Relaxed structures from a DFT study of C at the coincidence interface of Rh(111) with N-terminated TiN(111)

They can include metastable forms and reference structures, such as a clean host or a free molecule. Learned potentials proposed many of the starting structures, and made any amorphous part.

A slab (CN52Rh96Ti39), relaxed in r2SCAN with the first 42 atoms held:
188
Lattice="10.7495 0 0 -5.3747 9.3093 0 0 0 32.72" pbc="T T F"
Ti 4.55 0.288 12.48
Ti 7.422 0.958 12.477
Ti -0.469 1.658 12.48
Ti 2.421 2.4 12.529
Ti 5.373 3.112 12.477
Ti 8.263 3.81 12.477
Ti 0.378 4.551 12.488
Ti 3.299 5.223 12.488
Ti 6.228 5.936 12.48
Ti -1.627 6.724 12.529
Ti 1.257 7.416 12.488
Ti 4.141 8.067 12.529
Ti -3.73 8.833 12.622
N 0.759 2.892 13.415
N 3.698 3.566 13.418
N -1.256 5.034 13.418
N 1.645 5.73 13.367
N 4.545 6.382 13.415
N -0.37 7.916 13.415
N 2.493 8.59 13.418
N 2.907 0.768 13.537
N 5.789 1.435 13.547
N 8.667 2.158 13.547
N 6.601 4.289 13.547
N -3.284 7.118 13.537
N 5.31 9.304 13.537
Rh 4.339 1.011 15.246
Rh 9.76 1.114 15.246
Rh 6.96 5.757 15.246
Rh 1.761 1.071 15.317
Rh 6.95 1.084 15.296
Rh 8.39 3.339 15.296
Rh 0.394 3.373 15.324
Rh 3.078 3.438 15.32
Rh 5.717 3.459 15.296
Rh -1.057 5.635 15.32
Rh 1.645 5.73 15.347
Rh 4.311 5.826 15.324
Rh -2.448 7.959 15.317
Rh 0.228 7.992 15.324
Rh 2.913 8.118 15.32
Rh 5.621 8.16 15.317
C 6.901 5.776 5.944
N 6.63 4.586 6.177
N -3.442 6.924 6.185
N 2.884 0.682 6.505
N 5.788 1.484 6.481
N 8.644 2.171 6.486
N 0.817 2.845 6.489
N 3.723 3.609 6.513
N 1.631 5.726 6.481
N -0.46 7.89 6.491
N 2.454 8.61 6.475
N 5.362 9.277 6.523
N -1.272 5.019 6.596
N 4.513 6.459 6.551
Ti 9.058 0.488 7.269
Ti 1.229 1.184 7.295
Ti 4.118 1.918 7.277
Ti 7.039 2.579 7.325
Ti -0.815 3.322 7.289
Ti 2.03 4.058 7.273
Ti 0.01 6.219 7.286
Ti 2.837 6.943 7.284
Ti -2.027 8.395 7.341
Ti 0.809 9.094 7.254
Ti 4.817 4.81 7.411
Ti 5.651 7.689 7.432
Ti -2.725 5.442 7.705
N 4.516 0.234 8.741
N 7.42 0.978 8.717
N 5.374 3.13 8.744
N -0.422 1.674 8.79
N 2.464 2.375 8.787
N 8.256 3.801 8.78
N 0.422 4.527 8.795
N 3.296 5.256 8.763
N 6.206 5.971 8.793
N -1.655 6.711 8.792
N 1.223 7.402 8.771
N 4.121 8.129 8.766
N -3.734 8.801 8.773
Ti 5.75 1.423 9.921
Ti 8.654 2.206 9.93
Ti 0.81 2.872 9.932
Ti 3.712 3.536 9.95
Ti 1.672 5.724 9.912
Ti -0.435 7.849 9.929
Ti 2.491 8.636 9.92
Ti -0.011 0.025 9.98
Ti 2.851 0.71 9.972
Ti 6.568 4.293 9.978
Ti -1.257 5.018 9.999
Ti 4.562 6.434 9.984
Ti -3.346 7.181 10.014
N 2.053 4.057 11.124
N 0.007 6.222 11.141
N 2.881 6.936 11.115
N 0.816 9.089 11.13
N 9.073 0.481 11.155
N 1.229 1.19 11.186
N 4.126 1.906 11.157
N 7.008 2.616 11.156
N -0.835 3.324 11.165
N 4.946 4.77 11.157
N -2.904 5.484 11.178
N 5.776 7.657 11.195
N -2.086 8.362 11.186
Rh 0.307 0.337 17.484
Rh 3.022 0.282 17.483
Rh 5.677 0.289 17.487
Rh 8.35 0.325 17.487
Rh -1.027 2.633 17.486
Rh 1.684 2.634 17.504
Rh 4.363 2.631 17.487
Rh 7.022 2.63 17.511
Rh -2.395 4.931 17.487
Rh 0.31 4.95 17.508
Rh 2.993 4.965 17.507
Rh 5.667 4.965 17.486
Rh -1.054 7.249 17.503
Rh -3.759 7.268 17.484
Rh 1.638 7.283 17.507
Rh 4.312 7.314 17.502
Rh 0.307 1.85 19.677
Rh 2.994 1.85 19.686
Rh 5.679 1.854 19.678
Rh 8.368 1.854 19.678
Rh -1.041 4.181 19.682
Rh 1.65 4.178 19.694
Rh 4.339 4.181 19.682
Rh 7.023 4.183 19.678
Rh -2.387 6.51 19.687
Rh 0.301 6.511 19.693
Rh 2.996 6.512 19.693
Rh 5.683 6.513 19.676
Rh -3.726 8.836 19.678
Rh -1.044 8.838 19.677
Rh 1.649 8.839 19.683
Rh 4.339 8.84 19.687
Rh 1.651 1.081 21.889
Rh 4.341 1.078 21.887
Rh 7.028 1.081 21.89
Rh 9.714 1.083 21.887
Rh 0.306 3.411 21.886
Rh 2.996 3.406 21.889
Rh 5.682 3.405 21.89
Rh 8.367 3.408 21.89
Rh -1.038 5.734 21.889
Rh 1.651 5.735 21.89
Rh 4.336 5.732 21.886
Rh 7.023 5.734 21.887
Rh -2.379 8.062 21.889
Rh 0.311 8.062 21.886
Rh 2.995 8.064 21.889
Rh 5.681 8.062 21.889
Rh 0.308 0.306 24.067
Rh 2.994 0.303 24.066
Rh 5.682 0.304 24.067
Rh 8.371 0.306 24.068
Rh -1.037 2.634 24.067
Rh 1.649 2.632 24.066
Rh 4.337 2.629 24.067
Rh 7.025 2.632 24.069
Rh -2.383 4.962 24.067
Rh 0.305 4.961 24.071
Rh 2.993 4.958 24.071
Rh 5.679 4.959 24.066
Rh -3.726 7.287 24.067
Rh -1.037 7.288 24.066
Rh 1.652 7.288 24.071
Rh 4.338 7.286 24.066
Rh 0.31 1.857 26.22
Rh 2.999 1.856 26.22
Rh 5.686 1.858 26.221
Rh 8.371 1.858 26.221
Rh -1.034 4.184 26.221
Rh 1.654 4.183 26.22
Rh 4.342 4.184 26.221
Rh 7.029 4.183 26.221
Rh -2.378 6.511 26.22
Rh 0.31 6.512 26.22
Rh 2.998 6.512 26.22
Rh 5.685 6.511 26.22
Rh -3.721 8.839 26.219
Rh -1.033 8.839 26.22
Rh 1.654 8.84 26.222
Rh 4.341 8.84 26.22

A slab (CN52Rh96Ti39), relaxed in r2SCAN with the first 42 atoms held:
188
Lattice="10.7495 0 0 -5.3747 9.3093 0 0 0 32.72" pbc="T T F"
Ti 4.55 0.288 12.48
Ti 7.422 0.958 12.477
Ti -0.469 1.658 12.48
Ti 2.421 2.4 12.529
Ti 5.373 3.112 12.477
Ti 8.263 3.81 12.477
Ti 0.378 4.551 12.488
Ti 3.299 5.223 12.488
Ti 6.228 5.936 12.48
Ti -1.627 6.724 12.529
Ti 1.257 7.416 12.488
Ti 4.141 8.067 12.529
Ti -3.73 8.833 12.622
N 0.759 2.892 13.415
N 3.698 3.566 13.418
N -1.256 5.034 13.418
N 1.645 5.73 13.367
N 4.545 6.382 13.415
N -0.37 7.916 13.415
N 2.493 8.59 13.418
N 2.907 0.768 13.537
N 5.789 1.435 13.547
N 8.667 2.158 13.547
N 6.601 4.289 13.547
N -3.284 7.118 13.537
N 5.31 9.304 13.537
Rh 4.339 1.011 15.246
Rh 9.76 1.114 15.246
Rh 6.96 5.757 15.246
Rh 1.761 1.071 15.317
Rh 6.95 1.084 15.296
Rh 8.39 3.339 15.296
Rh 0.394 3.373 15.324
Rh 3.078 3.438 15.32
Rh 5.717 3.459 15.296
Rh -1.057 5.635 15.32
Rh 1.645 5.73 15.347
Rh 4.311 5.826 15.324
Rh -2.448 7.959 15.317
Rh 0.228 7.992 15.324
Rh 2.913 8.118 15.32
Rh 5.621 8.16 15.317
N 10.744 -0.001 6.518
N 2.882 0.715 6.518
N 5.776 1.432 6.506
N 8.675 2.147 6.506
N 0.817 2.861 6.508
N 3.71 3.578 6.507
N 6.606 4.3 6.506
N -1.252 5.016 6.507
N 1.645 5.73 6.5
N 4.543 6.447 6.507
N -3.317 7.166 6.518
N -0.426 7.881 6.507
N 2.475 8.595 6.507
Ti 9.091 0.479 7.276
Ti 1.231 1.195 7.286
Ti 4.124 1.907 7.276
Ti 7.019 2.627 7.264
Ti -0.836 3.346 7.268
Ti 2.056 4.058 7.265
Ti 4.949 4.774 7.268
Ti -2.906 5.494 7.276
Ti -0.009 6.209 7.265
Ti 2.886 6.922 7.265
Ti 5.779 7.639 7.286
Ti -2.076 8.355 7.286
Ti 0.82 9.07 7.268
N 4.533 0.24 8.817
N 7.434 0.955 8.805
N -0.42 1.667 8.817
N 2.467 2.384 8.817
N 5.364 3.104 8.804
N 8.26 3.822 8.804
N 0.405 4.534 8.805
N 3.3 5.255 8.805
N 6.195 5.973 8.817
N -1.664 6.691 8.816
N 1.228 7.401 8.805
N 4.131 8.115 8.816
N -3.73 8.833 8.833
Ti 5.792 1.431 9.93
Ti 8.669 2.161 9.93
Ti 0.806 2.869 9.93
Ti 3.71 3.557 9.933
Ti 6.597 4.288 9.93
Ti -1.271 5.028 9.933
Ti 1.644 5.729 9.909
Ti 4.542 6.435 9.93
Ti -0.414 7.887 9.93
Ti 2.494 8.605 9.934
Ti 10.748 0 9.969
Ti 2.88 0.711 9.969
Ti -3.319 7.17 9.969
N -0.843 3.338 11.146
N 2.057 4.056 11.125
N 4.96 4.772 11.145
N -0.011 6.211 11.125
N 2.889 6.924 11.125
N 0.817 9.08 11.145
N 9.083 0.484 11.16
N 1.233 1.186 11.186
N 4.132 1.912 11.16
N 7.019 2.627 11.159
N -2.906 5.485 11.16
N 5.786 7.645 11.185
N -2.084 8.358 11.186
Rh 0.306 0.335 17.487
Rh 3.021 0.28 17.486
Rh 5.678 0.288 17.491
Rh 8.349 0.325 17.491
Rh -1.029 2.633 17.487
Rh 1.683 2.633 17.503
Rh 4.362 2.63 17.487
Rh 7.021 2.626 17.515
Rh -2.397 4.93 17.489
Rh 0.309 4.948 17.507
Rh 2.992 4.964 17.506
Rh 5.667 4.964 17.488
Rh -1.055 7.249 17.505
Rh -3.76 7.266 17.485
Rh 1.638 7.282 17.508
Rh 4.313 7.312 17.505
Rh 0.307 1.849 19.677
Rh 2.989 1.849 19.687
Rh 5.675 1.854 19.681
Rh 8.368 1.854 19.681
Rh -1.041 4.181 19.682
Rh 1.647 4.177 19.694
Rh 4.334 4.181 19.683
Rh 7.021 4.184 19.681
Rh -2.389 6.509 19.689
Rh 0.299 6.507 19.693
Rh 2.994 6.508 19.694
Rh 5.682 6.511 19.68
Rh -3.728 8.834 19.682
Rh -1.049 8.834 19.68
Rh 1.647 8.835 19.685
Rh 4.341 8.836 19.689
Rh 1.648 1.079 21.894
Rh 4.341 1.08 21.883
Rh 7.025 1.079 21.898
Rh 9.708 1.086 21.884
Rh 0.303 3.408 21.888
Rh 2.993 3.404 21.893
Rh 5.678 3.399 21.885
Rh 8.367 3.402 21.886
Rh -1.04 5.733 21.892
Rh 1.649 5.733 21.892
Rh 4.334 5.729 21.89
Rh 7.02 5.726 21.889
Rh -2.378 8.063 21.891
Rh 0.313 8.061 21.882
Rh 2.987 8.063 21.886
Rh 5.674 8.062 21.891
Rh 0.308 0.294 24.075
Rh 2.989 0.293 24.075
Rh 5.677 0.3 24.062
Rh 8.372 0.302 24.063
Rh -1.037 2.635 24.067
Rh 1.646 2.626 24.069
Rh 4.331 2.628 24.068
Rh 7.022 2.633 24.064
Rh -2.392 4.967 24.075
Rh 0.298 4.961 24.073
Rh 2.995 4.957 24.073
Rh 5.684 4.964 24.074
Rh -3.728 7.286 24.056
Rh -1.049 7.289 24.073
Rh 1.649 7.282 24.072
Rh 4.346 7.286 24.074
Rh 0.297 1.87 26.231
Rh 3.005 1.871 26.232
Rh 5.682 1.855 26.22
Rh 8.366 1.855 26.22
Rh 7.025 4.122 26.215
Rh -1.028 4.166 26.233
Rh 1.652 4.181 26.222
Rh 4.331 4.167 26.232
Rh 0.324 6.508 26.231
Rh 2.978 6.512 26.231
Rh 1.651 8.839 26.219
Rh -0.985 8.866 26.214
Rh 4.287 8.868 26.215
Rh -2.31 6.469 26.298
Rh 5.611 6.468 26.298
Rh -3.724 8.919 26.298
C -3.725 7.287 27.228

A slab (CN52Rh96Ti39), relaxed in r2SCAN with the first 42 atoms held:
188
Lattice="10.7495 0 0 -5.3747 9.3093 0 0 0 32.72" pbc="T T F"
Ti 4.55 0.288 12.48
Ti 7.422 0.958 12.477
Ti -0.469 1.658 12.48
Ti 2.421 2.4 12.529
Ti 5.373 3.112 12.477
Ti 8.263 3.81 12.477
Ti 0.378 4.551 12.488
Ti 3.299 5.223 12.488
Ti 6.228 5.936 12.48
Ti -1.627 6.724 12.529
Ti 1.257 7.416 12.488
Ti 4.141 8.067 12.529
Ti -3.73 8.833 12.622
N 0.759 2.892 13.415
N 3.698 3.566 13.418
N -1.256 5.034 13.418
N 1.645 5.73 13.367
N 4.545 6.382 13.415
N -0.37 7.916 13.415
N 2.493 8.59 13.418
N 2.907 0.768 13.537
N 5.789 1.435 13.547
N 8.667 2.158 13.547
N 6.601 4.289 13.547
N -3.284 7.118 13.537
N 5.31 9.304 13.537
Rh 4.339 1.011 15.246
Rh 9.76 1.114 15.246
Rh 6.96 5.757 15.246
Rh 1.761 1.071 15.317
Rh 6.95 1.084 15.296
Rh 8.39 3.339 15.296
Rh 0.394 3.373 15.324
Rh 3.078 3.438 15.32
Rh 5.717 3.459 15.296
Rh -1.057 5.635 15.32
Rh 1.645 5.73 15.347
Rh 4.311 5.826 15.324
Rh -2.448 7.959 15.317
Rh 0.228 7.992 15.324
Rh 2.913 8.118 15.32
Rh 5.621 8.16 15.317
N 10.744 -0.001 6.517
N 2.882 0.715 6.517
N 5.777 1.433 6.506
N 8.676 2.148 6.506
N 0.817 2.861 6.507
N 3.711 3.579 6.506
N 6.607 4.301 6.506
N -1.251 5.017 6.506
N 1.645 5.73 6.5
N 4.543 6.448 6.507
N -3.317 7.166 6.517
N -0.426 7.881 6.507
N 2.475 8.595 6.506
Ti 9.091 0.48 7.276
Ti 1.231 1.195 7.285
Ti 4.124 1.907 7.276
Ti 7.02 2.627 7.264
Ti -0.835 3.346 7.268
Ti 2.057 4.058 7.265
Ti 4.949 4.774 7.267
Ti -2.906 5.494 7.276
Ti -0.009 6.209 7.264
Ti 2.887 6.923 7.265
Ti 5.779 7.639 7.285
Ti -2.076 8.356 7.285
Ti 0.821 9.07 7.267
N 4.533 0.24 8.817
N 7.434 0.955 8.804
N -0.419 1.667 8.817
N 2.467 2.384 8.816
N 5.364 3.104 8.805
N 8.261 3.822 8.804
N 0.406 4.534 8.805
N 3.3 5.255 8.805
N 6.196 5.974 8.817
N -1.664 6.691 8.816
N 1.229 7.401 8.805
N 4.132 8.115 8.816
N -3.73 8.833 8.833
Ti 5.792 1.431 9.93
Ti 8.669 2.162 9.93
Ti 0.806 2.869 9.93
Ti 3.71 3.556 9.933
Ti 6.597 4.289 9.93
Ti -1.271 5.028 9.933
Ti 1.644 5.729 9.909
Ti 4.542 6.435 9.93
Ti -0.413 7.887 9.93
Ti 2.494 8.606 9.934
Ti 10.748 0 9.969
Ti 2.88 0.711 9.969
Ti -3.319 7.17 9.969
N -0.842 3.338 11.145
N 2.056 4.056 11.124
N 4.96 4.772 11.145
N -0.011 6.211 11.125
N 2.889 6.924 11.124
N 0.817 9.08 11.145
N 9.083 0.484 11.16
N 1.233 1.186 11.186
N 4.132 1.912 11.16
N 7.019 2.627 11.16
N -2.905 5.486 11.16
N 5.786 7.645 11.185
N -2.084 8.358 11.185
Rh 0.304 0.334 17.487
Rh 3.019 0.279 17.486
Rh 5.675 0.286 17.488
Rh 8.349 0.322 17.489
Rh -1.03 2.631 17.487
Rh 1.681 2.631 17.504
Rh 4.36 2.629 17.489
Rh 7.019 2.626 17.512
Rh -2.398 4.929 17.489
Rh 0.308 4.947 17.507
Rh 2.991 4.962 17.509
Rh 5.665 4.963 17.489
Rh -1.056 7.248 17.505
Rh -3.761 7.265 17.487
Rh 1.637 7.281 17.508
Rh 4.31 7.311 17.506
Rh 0.302 1.844 19.675
Rh 2.992 1.844 19.686
Rh 5.675 1.848 19.681
Rh 8.362 1.849 19.678
Rh -1.047 4.178 19.68
Rh 1.647 4.174 19.691
Rh 4.334 4.175 19.686
Rh 7.018 4.176 19.682
Rh -2.39 6.506 19.69
Rh 0.297 6.509 19.693
Rh 2.99 6.508 19.697
Rh 5.679 6.508 19.682
Rh -3.73 8.833 19.683
Rh -1.047 8.834 19.681
Rh 1.644 8.835 19.686
Rh 4.333 8.836 19.691
Rh 1.64 1.068 21.888
Rh 4.335 1.071 21.89
Rh 7.022 1.075 21.893
Rh 9.712 1.071 21.887
Rh 0.299 3.403 21.858
Rh 2.994 3.407 21.887
Rh 5.676 3.396 21.894
Rh 8.358 3.41 21.889
Rh -1.053 5.728 21.887
Rh 1.652 5.728 21.889
Rh 4.333 5.727 21.89
Rh 7.013 5.729 21.891
Rh -2.383 8.057 21.894
Rh 0.305 8.056 21.889
Rh 2.986 8.06 21.894
Rh 5.675 8.052 21.894
Rh 1.685 2.601 24.049
Rh 0.301 0.279 24.079
Rh 2.988 0.296 24.079
Rh 5.676 0.297 24.067
Rh 8.366 0.299 24.08
Rh -1.084 2.603 24.052
Rh 4.33 2.622 24.079
Rh 7.019 2.627 24.08
Rh -2.406 4.965 24.079
Rh 0.298 5.001 24.053
Rh 3.004 4.961 24.083
Rh 5.673 4.954 24.07
Rh -3.734 7.28 24.07
Rh -1.044 7.28 24.078
Rh 1.646 7.28 24.083
Rh 4.333 7.278 24.069
C 0.304 3.404 25.349
Rh 5.679 1.85 26.232
Rh 4.355 4.17 26.231
Rh 7.004 4.172 26.232
Rh -2.391 6.521 26.23
Rh 2.996 6.524 26.231
Rh 5.678 6.503 26.227
Rh -3.715 8.818 26.231
Rh -1.039 8.832 26.232
Rh 1.647 8.834 26.233
Rh 4.321 8.819 26.231
Rh 3.036 1.823 26.254
Rh 8.322 1.827 26.257
Rh 0.303 6.556 26.255
Rh 0.305 1.747 26.399
Rh -1.128 4.229 26.402
Rh 1.738 4.228 26.401

A slab (CN52Rh96Ti39), relaxed in r2SCAN with the first 42 atoms held:
188
Lattice="10.7495 0 0 -5.3747 9.3093 0 0 0 32.72" pbc="T T F"
Ti 4.55 0.288 12.48
Ti 7.422 0.958 12.477
Ti -0.469 1.658 12.48
Ti 2.421 2.4 12.529
Ti 5.373 3.112 12.477
Ti 8.263 3.81 12.477
Ti 0.378 4.551 12.488
Ti 3.299 5.223 12.488
Ti 6.228 5.936 12.48
Ti -1.627 6.724 12.529
Ti 1.257 7.416 12.488
Ti 4.141 8.067 12.529
Ti -3.73 8.833 12.622
N 0.759 2.892 13.415
N 3.698 3.566 13.418
N -1.256 5.034 13.418
N 1.645 5.73 13.367
N 4.545 6.382 13.415
N -0.37 7.916 13.415
N 2.493 8.59 13.418
N 2.907 0.768 13.537
N 5.789 1.435 13.547
N 8.667 2.158 13.547
N 6.601 4.289 13.547
N -3.284 7.118 13.537
N 5.31 9.304 13.537
Rh 4.339 1.011 15.246
Rh 9.76 1.114 15.246
Rh 6.96 5.757 15.246
Rh 1.761 1.071 15.317
Rh 6.95 1.084 15.296
Rh 8.39 3.339 15.296
Rh 0.394 3.373 15.324
Rh 3.078 3.438 15.32
Rh 5.717 3.459 15.296
Rh -1.057 5.635 15.32
Rh 1.645 5.73 15.347
Rh 4.311 5.826 15.324
Rh -2.448 7.959 15.317
Rh 0.228 7.992 15.324
Rh 2.913 8.118 15.32
Rh 5.621 8.16 15.317
C 1.228 7.4 6.205
N 1.559 6.065 6.396
N -0.095 7.781 6.396
N 2.217 8.354 6.392
N 10.715 0.003 6.485
N 2.9 0.694 6.482
N 5.757 1.441 6.543
N 8.659 2.093 6.475
N 0.832 2.896 6.472
N 3.664 3.626 6.475
N 6.603 4.304 6.477
N -1.252 5.002 6.546
N 4.556 6.464 6.548
N -3.26 7.187 6.486
Ti 2.032 4.109 7.232
Ti 9.083 0.459 7.272
Ti 1.233 1.202 7.262
Ti 4.078 1.953 7.282
Ti 7.022 2.653 7.282
Ti -0.85 3.289 7.271
Ti 4.965 4.764 7.286
Ti -2.933 5.487 7.293
Ti 5.837 7.665 7.292
Ti -2.039 8.361 7.263
Ti -0.148 6.083 7.541
Ti 3.066 6.887 7.539
Ti 0.773 9.252 7.536
N -0.431 1.664 8.728
N 2.465 2.394 8.737
N -3.718 8.831 8.75
N 4.525 0.232 8.766
N 7.441 0.945 8.754
N 5.352 3.126 8.771
N 8.246 3.803 8.773
N 0.416 4.533 8.757
N 3.282 5.255 8.757
N 6.218 5.974 8.787
N -1.657 6.705 8.768
N 4.127 8.132 8.765
N 1.228 7.403 8.902
Ti 2.893 0.738 9.944
Ti 8.636 2.136 9.927
Ti 0.776 2.862 9.907
Ti 3.706 3.598 9.923
Ti 6.597 4.286 9.938
Ti 5.384 9.276 9.946
Ti 5.777 1.459 9.973
Ti -1.285 4.996 9.969
Ti 1.644 5.747 9.976
Ti 4.577 6.444 9.972
Ti -3.28 7.155 9.958
Ti -0.402 7.889 9.996
Ti 2.477 8.599 9.996
N -0.843 3.325 11.145
N 2.049 4.047 11.115
N -0.02 6.202 11.142
N 2.901 6.918 11.143
N 9.095 0.484 11.155
N 1.234 1.189 11.161
N 4.118 1.921 11.16
N 7.019 2.638 11.17
N 4.966 4.768 11.152
N -2.91 5.48 11.17
N 5.801 7.654 11.189
N -2.088 8.368 11.179
N 0.816 9.091 11.166
Rh 0.305 0.336 17.485
Rh 3.019 0.28 17.485
Rh 5.675 0.287 17.487
Rh 8.349 0.324 17.488
Rh -1.029 2.632 17.488
Rh 1.683 2.631 17.504
Rh 4.362 2.63 17.488
Rh 7.02 2.627 17.512
Rh -2.397 4.929 17.488
Rh 0.308 4.947 17.508
Rh 2.992 4.963 17.508
Rh 5.666 4.963 17.488
Rh -1.056 7.248 17.503
Rh -3.762 7.265 17.483
Rh 1.637 7.281 17.508
Rh 4.311 7.312 17.504
Rh 0.303 1.846 19.677
Rh 2.99 1.847 19.688
Rh 5.676 1.85 19.679
Rh 8.364 1.851 19.679
Rh -1.044 4.178 19.683
Rh 1.646 4.175 19.694
Rh 4.335 4.177 19.683
Rh 7.02 4.179 19.68
Rh -2.39 6.507 19.687
Rh 0.298 6.508 19.694
Rh 2.992 6.509 19.694
Rh 5.68 6.509 19.677
Rh -3.729 8.833 19.681
Rh -1.047 8.835 19.677
Rh 1.645 8.836 19.684
Rh 4.336 8.836 19.688
Rh 1.647 1.077 21.892
Rh 4.336 1.073 21.888
Rh 7.023 1.077 21.892
Rh 9.709 1.079 21.889
Rh 0.301 3.406 21.887
Rh 2.991 3.402 21.891
Rh 5.678 3.401 21.892
Rh 8.363 3.404 21.892
Rh -1.043 5.73 21.89
Rh 1.647 5.731 21.891
Rh 4.332 5.727 21.887
Rh 7.018 5.729 21.888
Rh -2.384 8.057 21.891
Rh 0.306 8.057 21.887
Rh 2.99 8.06 21.891
Rh 5.676 8.057 21.891
Rh 0.302 0.301 24.069
Rh 2.989 0.298 24.069
Rh 5.677 0.298 24.068
Rh 8.366 0.301 24.07
Rh -1.042 2.629 24.069
Rh 1.644 2.627 24.068
Rh 4.332 2.624 24.069
Rh 7.019 2.627 24.071
Rh -2.389 4.957 24.07
Rh 0.299 4.956 24.072
Rh 2.988 4.953 24.072
Rh 5.674 4.954 24.068
Rh -3.732 7.282 24.069
Rh -1.042 7.283 24.068
Rh 1.646 7.282 24.073
Rh 4.333 7.281 24.068
Rh 0.304 1.851 26.222
Rh 2.993 1.851 26.222
Rh 5.68 1.852 26.223
Rh 8.365 1.852 26.224
Rh -1.04 4.178 26.223
Rh 1.648 4.177 26.222
Rh 4.336 4.178 26.223
Rh 7.023 4.178 26.224
Rh -2.384 6.505 26.222
Rh 0.304 6.506 26.222
Rh 2.993 6.506 26.222
Rh 5.679 6.505 26.222
Rh -3.727 8.833 26.222
Rh -1.039 8.834 26.222
Rh 1.648 8.834 26.224
Rh 4.335 8.835 26.223
